Relaxed surfaces of Zn2CdMgS4 (I-4)

Miller indices refer to the conventional cell with roughly a = 5.6 Å, c = 11.1 Å. A slab's termination, or an adsorbate's site, needn't be the most stable one. Unless it was free, the lattice is the bulk crystal's, which may come from another functional.

A (110) slab (3 Cd, 3 Mg, 12 S and 6 Zn atoms), relaxed in r2SCAN with the first 8 atoms held:
24
Lattice="6.7966 0 0 -2.1786 6.438 0 0 0 24.4659" pbc="T T F"
S 3.424 2.342 11.151
Zn 3.398 0 11.271
Mg -1.089 3.219 11.271
S -0.991 5.663 11.391
S 2.382 5.752 13.19
Zn 0 0 13.252
S -0.067 2.338 13.314
Cd 2.309 3.219 13.252
S -1.087 5.599 7.076
S 3.436 2.517 7.289
Mg 3.163 0.175 7.66
Zn 5.43 3.473 7.744
S 0.088 2.519 9.238
Zn 2.345 3.201 9.215
Cd -2.143 6.417 9.22
S 2.277 5.546 9.379
S -1.04 5.546 15.089
Zn -1.05 3.209 15.3
Mg 1.226 6.426 15.282
S 3.517 2.433 15.357
Cd 6.523 0.199 16.832
Zn 2.037 3.454 16.753
S 0.019 2.597 17.261
S 2.19 5.603 17.353

A (110) slab (6 Cd, 6 Mg, 24 S and 12 Zn atoms), relaxed in r2SCAN:
48
Lattice="7.923 0 0 0 11.0454 0 0 0 26.2644" pbc="T T F"
S 3.878 4.478 6.818
S 0.123 10.047 6.93
Zn 0.96 8.393 7.898
Mg 3.881 2.862 8.432
Zn 4.147 5.919 8.387
Zn 7.845 0.026 8.907
S 5.929 7.168 9.005
S 5.883 1.392 9.103
S 1.98 6.895 9.126
S 1.957 1.393 9.179
Cd 7.73 5.593 9.487
Cd 3.933 11.02 9.667
S 3.921 3.993 10.905
S 7.844 9.692 10.981
Zn 6.03 8.191 11.063
Zn 2.063 2.596 11.16
Mg 5.897 2.589 11.226
S 0.067 3.884 11.235
Mg 1.859 8.215 11.198
S 4.006 9.354 11.421
Cd 3.98 5.388 13.035
S 6.102 6.794 12.971
S 2.115 1.259 13.097
Zn 0.006 5.353 13.057
S 1.846 6.782 13.168
Zn 3.955 10.875 13.208
Cd 7.904 10.91 13.229
S 5.782 1.271 13.293
S 7.878 3.831 14.843
Mg 5.988 8.112 15.038
S 3.895 9.407 15.03
Mg 2.103 2.693 15.066
Zn 1.899 8.119 15.105
Zn 5.855 2.668 15.202
S 4.041 4.169 15.283
S 0.04 9.516 15.359
Cd 0.029 5.497 16.597
Cd 4.154 0.07 16.777
S 1.982 1.372 17.139
S 2.004 6.916 17.086
S 6.002 6.914 17.161
S 5.955 1.645 17.26
Zn 4.039 5.549 17.358
Mg 0.08 8.385 17.832
Zn 7.738 0.396 17.878
Zn 3.002 2.87 18.367
S 3.838 4.524 19.334
S 0.084 10.001 19.447

A (102) slab (6 Cd, 6 Mg, 24 S and 12 Zn atoms), relaxed in r2SCAN with the first 16 atoms held:
48
Lattice="5.6024 0 0 0 15.7336 0 0 0 24.3934" pbc="T T F"
S 1.36 0.089 11.123
S 1.529 3.909 11.133
Zn 2.801 1.939 11.188
Zn 2.801 5.872 11.188
Mg 2.801 9.805 11.188
S 1.272 11.717 11.19
Cd 2.801 13.739 11.188
S 1.441 7.772 11.304
S 4.161 5.961 13.09
S 4.331 9.781 13.099
S 4.073 1.856 13.157
Cd 0 3.877 13.154
Zn 0 7.81 13.154
Zn 0 11.744 13.154
Mg 0 15.677 13.154
S 4.243 13.644 13.27
S 1.303 4.116 7.107
S 1.506 7.898 7.065
S 1.304 11.712 7.233
S 1.225 15.685 7.153
Cd 2.453 2.018 7.645
Mg 2.49 13.732 7.619
Zn 2.442 5.956 7.706
Zn 2.448 9.837 7.699
Cd 0.05 7.887 9.13
Zn 0.049 15.724 9.142
Mg 0.017 3.943 9.164
S 4.175 9.946 9.181
Zn 0.026 11.8 9.159
S 4.339 13.767 9.161
S 4.28 1.897 9.341
S 4.114 5.868 9.253
S 1.401 11.824 15.045
S 1.308 7.73 15.09
S 1.541 15.651 15.074
Zn 2.829 1.878 15.191
S 1.452 3.782 15.222
Mg 2.814 5.811 15.175
Cd 2.856 9.741 15.209
Zn 2.84 13.683 15.193
Zn 5.246 3.875 16.609
Zn 5.245 7.731 16.646
Mg 5.3 11.685 16.735
Cd 5.247 15.644 16.704
S 4.079 2.025 17.137
S 4.221 5.8 17.154
S 3.982 13.6 17.205
S 4.255 9.632 17.305

A (001) slab (3 Cd, 3 Mg, 12 S and 6 Zn atoms), relaxed in r2SCAN with the first 10 atoms held:
24
Lattice="5.6024 0 0 0 5.6024 0 0 0 30.9481" pbc="T T F"
Cd 0 0 12.713
Zn 2.801 2.801 12.713
S 1.529 1.441 14.13
S 4.073 4.161 14.13
Zn 2.801 0 15.474
Mg 0 2.801 15.474
S 4.243 1.272 16.818
S 1.36 4.331 16.818
Zn 0 0 18.235
Cd 2.801 2.801 18.235
Zn 0 0 8.336
S 1.448 1.533 8.545
S 4.154 4.069 8.545
Mg 2.801 0 9.94
Zn 0 2.801 9.932
S 4.172 1.518 11.294
S 1.43 4.084 11.294
S 1.264 1.356 19.651
S 4.338 4.246 19.651
Mg 2.801 0 20.997
Zn 0 2.801 21.024
S 4.019 1.666 22.383
S 1.584 3.937 22.383
Cd 0 0 22.736

A (103) slab (8 Cd, 8 Mg, 32 S and 16 Zn atoms), relaxed in r2SCAN with the first 22 atoms held:
64
Lattice="10.4387 0 0 3.0068 10.7938 0 0 0 26.6874" pbc="T T F"
S 4.341 0.111 11.368
S 5.844 5.508 11.368
Zn 7.347 3.769 11.805
Zn 8.85 9.166 11.805
S 9.485 4.585 12.291
S 10.989 9.982 12.291
Mg 11.063 2.734 12.574
Mg 12.566 8.131 12.574
S 2.841 3.704 12.951
S 4.344 9.101 12.951
Cd 4.34 1.699 13.344
Cd 5.844 7.096 13.344
S 6.708 2.536 13.688
S 8.211 7.932 13.688
Zn 8.056 0.664 14.113
Zn 9.56 6.061 14.113
S 10.269 1.367 14.445
S 11.773 6.764 14.445
Zn 2.837 5.025 14.882
Zn 4.34 10.422 14.882
S 3.472 0.444 15.368
S 4.975 5.841 15.368
S 6.817 5.538 7.346
S 5.437 0.141 7.423
Cd 6.53 9.701 7.935
S 11.918 9.735 8.128
S 10.393 4.263 8.161
Zn 8.125 4.071 8.271
Zn 9.737 9.328 8.415
S 3.579 3.428 9.075
Zn 2.684 8.197 9.143
Zn 1.413 2.911 9.163
S 4.967 8.604 9.322
Mg 5.104 1.613 9.443
Mg 6.567 6.644 9.353
S 7.364 2.474 9.853
S 8.781 7.85 9.865
Cd 10.289 5.785 10.146
Cd 8.833 0.466 10.204
S 0.773 1.246 10.618
S 2.228 6.619 10.658
Zn 3.686 4.707 10.962
Zn 5.157 10.221 11.108
Mg 8.056 9.423 15.636
Mg 6.461 3.92 15.74
S 8.747 4.913 15.987
S 10.295 10.333 16.015
Cd 10.355 3.011 16.481
Cd 11.787 8.333 16.488
S 3.744 9.152 16.727
S 2.309 3.809 16.89
Zn 5.231 7.163 17.168
Zn 3.655 1.764 17.342
Zn 7.413 1.258 17.528
S 7.415 8.028 17.518
Zn 9.125 6.507 17.552
S 5.724 2.694 17.69
Mg 0.592 0.262 18.23
Mg 2.54 5.734 18.431
S 9.34 1.847 18.497
S 11.014 7.104 18.562
S 2.703 0.654 19.243
S 4.574 6.728 19.316
Cd 5.742 9.001 19.254
